Relaxed surfaces of ZrTa3C4 (I4/mmm)

Miller indices refer to the conventional cell with roughly a = 4.5 Å, c = 9.1 Å. A slab's termination, or an adsorbate's site, needn't be the most stable one. Unless it was free, the lattice is the bulk crystal's, which may come from another functional.

A (001) slab (12 C, 9 Ta and 3 Zr atoms), relaxed in r2SCAN with the first 8 atoms held:
24
Lattice="4.5179 0 0 0 4.5179 0 0 0 26.3104" pbc="T T F"
Ta 2.259 0 12.041
Ta 0 2.259 12.041
C 2.259 2.259 12.013
C 0 0 12.07
Ta 0 0 14.298
C 2.259 0 14.298
C 0 2.259 14.298
Zr 2.259 2.259 14.298
C 0 0 7.472
C 2.259 2.259 7.496
Ta 2.259 0 7.676
Ta 0 2.259 7.676
Zr 0 0 9.831
C 2.259 0 9.762
C 0 2.259 9.762
Ta 2.259 2.259 9.804
Ta 2.259 0 16.527
Ta 0 2.259 16.527
C 0 0 16.562
C 2.259 2.259 16.587
Ta 2.259 2.259 18.648
Zr 0 0 18.797
C 2.259 0 18.817
C 0 2.259 18.817
